Relaxed structures: P63/mmc TaS2(0001) on P63mc CdSe(0001)A

7 cells of TaS2(0001) on 4 of CdSe(0001)A, with [41-50] along [11-20]; the film is strained by −1.5% and −1.5% in the plane and +1.4% along its normal. The learned potential PET-MAD placed the film on the substrate, for up to three pairs of terminations. DFT then relaxed up to 6 Å on each side of the interface, with the rest of the substrate held and the rest of the film rigid, and the same atoms of each slab alone.

The interface (28 Cd, 28 S, 28 Se and 14 Ta atoms), relaxed in r2SCAN+rVV10:
98
Lattice="8.6569 0 0 -4.3285 7.4971 0 0 0 48" pbc="T T F"
Cd 6.493 3.735 6.695
Se 2.168 1.248 7.49
Se 6.497 1.343 7.725
Se -0.092 4.949 7.71
Se 4.42 4.94 7.73
Cd 2.167 6.235 8.39
Cd 0.19 2.4 8.692
Cd 4.155 2.378 8.695
Cd -2.165 6.456 8.693
Se 2.164 6.247 11.109
Se 0.008 2.495 11.313
Se 4.32 2.494 11.314
Se -2.165 6.257 11.315
Cd 2.164 1.25 12.119
Cd 6.493 1.25 12.119
Cd 0 4.998 12.119
Cd 4.329 4.998 12.119
Se 2.164 1.25 14.771
Se 6.493 1.25 14.771
Se 0 4.998 14.771
Se 4.329 4.998 14.771
Cd 0 2.499 15.643
Cd 4.329 2.499 15.643
Cd -2.164 6.248 15.643
Cd 2.164 6.248 15.643
Se 0 2.499 18.296
Se 4.329 2.499 18.296
Se -2.164 6.248 18.296
Se 2.164 6.248 18.296
Cd 2.164 1.25 19.168
Cd 6.493 1.25 19.168
Cd 0 4.998 19.168
Cd 4.329 4.998 19.168
Se 2.164 1.25 21.82
Se 6.493 1.25 21.82
Se 0 4.998 21.82
Se 4.329 4.998 21.82
Cd 0 2.499 22.692
Cd 4.329 2.499 22.692
Cd -2.164 6.248 22.692
Cd 2.164 6.248 22.692
Se -0.014 2.531 25.34
Se 4.341 2.49 25.341
Se -2.212 6.232 25.343
Se 2.142 6.252 25.302
Cd 2.149 1.253 26.182
Cd 6.507 1.229 26.255
Cd -0.014 5.04 26.256
Cd 4.262 4.99 26.264
Se 2.171 1.242 28.841
Se 6.57 1.014 28.868
Se 4.033 5.061 28.881
Se 0.145 5.17 28.873
Cd 4.521 2.539 29.209
Cd -0.089 2.622 29.249
Cd -2.26 6.057 29.178
S 7.693 0.117 32.115
S 5.176 2.237 32.123
S -0.363 3.305 32.138
S 2.698 4.378 32.102
S -2.844 5.503 32.111
S 0.232 6.563 32.097
S 2.113 1.19 32.183
Ta 5.847 0.408 33.684
Ta 0.258 1.532 33.728
Ta 3.358 2.671 33.721
Ta 6.388 3.727 33.673
Ta 0.86 4.83 33.681
Ta 3.894 5.802 33.683
Ta -1.601 6.888 33.72
S 5.211 2.231 35.237
S -0.382 3.338 35.223
S 7.674 0.106 35.278
S 2.112 1.188 35.291
S 2.695 4.399 35.283
S -2.862 5.473 35.251
S 0.245 6.553 35.29
S 3.947 0.816 38.227
S 7.038 1.887 38.227
S 1.473 2.958 38.227
S 4.565 4.029 38.227
S -1 5.1 38.227
S 2.092 6.171 38.227
S -3.473 7.242 38.227
Ta 5.801 0.457 39.788
Ta 0.236 1.528 39.788
Ta 3.328 2.599 39.788
Ta 6.42 3.67 39.788
Ta 0.855 4.741 39.788
Ta 3.946 5.812 39.788
Ta -1.619 6.883 39.788
S 3.947 0.812 41.362
S 7.039 1.883 41.362
S 1.474 2.954 41.362
S 4.566 4.025 41.362
S -0.999 5.096 41.362
S 2.092 6.167 41.362
S -3.473 7.238 41.362

The strained slab of P63/mmc TaS2(0001) alone (28 S and 14 Ta atoms), relaxed in r2SCAN+rVV10:
42
Lattice="8.6569 0 0 -4.3285 7.4971 0 0 0 22.4" pbc="T T F"
S 1.942 0.741 6.58
S 5.034 1.812 6.579
S -0.531 2.882 6.579
S 2.561 3.954 6.579
S 5.653 5.025 6.578
S 0.088 6.096 6.58
S 3.179 7.166 6.579
Ta 5.644 0.045 8.154
Ta 0.077 1.115 8.154
Ta 3.169 2.186 8.154
Ta 6.261 3.257 8.154
Ta 0.695 4.327 8.154
Ta 3.789 5.399 8.154
Ta -1.777 6.469 8.154
S 1.939 0.743 9.719
S 5.03 1.815 9.72
S -0.535 2.885 9.719
S 2.557 3.957 9.719
S 5.649 5.028 9.72
S 0.084 6.099 9.719
S 3.175 7.169 9.719
S 3.796 0.395 12.691
S 6.888 1.466 12.691
S 1.323 2.537 12.691
S 4.415 3.608 12.691
S -1.151 4.679 12.691
S 1.941 5.75 12.691
S -3.624 6.821 12.691
Ta 5.651 0.035 14.252
Ta 0.086 1.106 14.252
Ta 3.178 2.177 14.252
Ta 6.269 3.248 14.252
Ta 0.704 4.319 14.252
Ta 3.796 5.39 14.252
Ta -1.769 6.461 14.252
S 3.797 0.391 15.826
S 6.889 1.462 15.826
S 1.323 2.533 15.826
S 4.415 3.604 15.826
S -1.15 4.675 15.826
S 1.942 5.746 15.826
S -3.623 6.817 15.826

The interface (28 Cd, 28 S, 28 Se and 14 Ta atoms), relaxed in r2SCAN+rVV10:
98
Lattice="8.6569 0 0 -4.3285 7.4971 0 0 0 48" pbc="T T F"
Se 2.164 1.189 6.874
Se -0.056 5.033 6.877
Se 4.388 5.036 6.879
Cd 0.44 2.755 7.959
Cd 3.894 2.754 7.953
Cd 2.164 5.75 7.952
Cd -2.161 6.254 7.963
Se 4.327 2.504 10.549
Se 2.164 6.253 10.547
Se -0.002 2.505 10.551
Se -2.165 6.254 10.621
Cd 2.163 1.253 11.441
Cd 6.491 1.254 11.435
Cd -0.002 5.006 11.441
Cd 4.331 5.004 11.441
Se 2.164 1.25 14.09
Se 6.493 1.25 14.09
Se 0 4.998 14.09
Se 4.329 4.998 14.09
Cd 0 2.499 14.962
Cd 4.329 2.499 14.962
Cd -2.164 6.248 14.962
Cd 2.164 6.248 14.962
Se 0 2.499 17.615
Se 4.329 2.499 17.615
Se -2.164 6.248 17.615
Se 2.164 6.248 17.615
Cd 2.164 1.25 18.486
Cd 6.493 1.25 18.486
Cd 0 4.998 18.486
Cd 4.329 4.998 18.486
Se 2.164 1.25 21.139
Se 6.493 1.25 21.139
Se 0 4.998 21.139
Se 4.329 4.998 21.139
Cd 0 2.499 22.011
Cd 4.329 2.499 22.011
Cd -2.164 6.248 22.011
Cd 2.164 6.248 22.011
Se 0 2.499 24.663
Se 4.329 2.499 24.663
Se -2.164 6.248 24.663
Se 2.164 6.248 24.663
Cd 2.086 1.291 25.412
Cd 6.472 1.234 25.631
Cd 4.34 4.985 25.567
Cd 0.001 5.044 25.665
Se 3.542 0.604 27.392
Se 7.018 1.007 28.289
Se 4.502 4.721 28.297
Se 0.367 4.736 28.37
Cd 4.84 2.255 29.177
Cd 0.342 2.319 29.387
Cd -1.916 5.562 29.429
Cd 2.471 6.077 29.426
Se 2.459 0.724 29.599
S 2.531 3.959 31.845
S 5.034 1.835 31.882
S -0.51 2.89 31.884
S 5.671 5.057 31.884
S 0.069 6.132 31.886
S 3.191 7.149 31.858
S 1.932 0.747 32.087
Ta 5.676 0.026 33.453
Ta 0.022 1.12 33.532
Ta 3.197 2.279 33.511
Ta 6.27 3.268 33.458
Ta 0.707 4.356 33.468
Ta 3.798 5.346 33.453
Ta -1.746 6.413 33.548
S 1.949 0.76 35.05
S 5.054 1.805 35.002
S -0.536 2.92 35.029
S 5.626 5.014 35.042
S 3.179 7.136 35.026
S 2.53 3.987 35.053
S 0.118 6.127 35.055
S 3.797 0.379 37.968
S 6.888 1.45 37.968
S 1.323 2.521 37.968
S 4.415 3.592 37.968
S -1.15 4.663 37.968
S 1.942 5.734 37.968
S -3.624 6.805 37.968
Ta 5.651 0.02 39.529
Ta 0.086 1.091 39.529
Ta 3.178 2.162 39.529
Ta 6.27 3.233 39.529
Ta 0.704 4.304 39.529
Ta 3.796 5.375 39.529
Ta -1.769 6.446 39.529
S 3.797 0.375 41.103
S 6.889 1.446 41.103
S 1.324 2.517 41.103
S 4.416 3.588 41.103
S -1.15 4.659 41.103
S 1.942 5.73 41.103
S -3.623 6.801 41.103
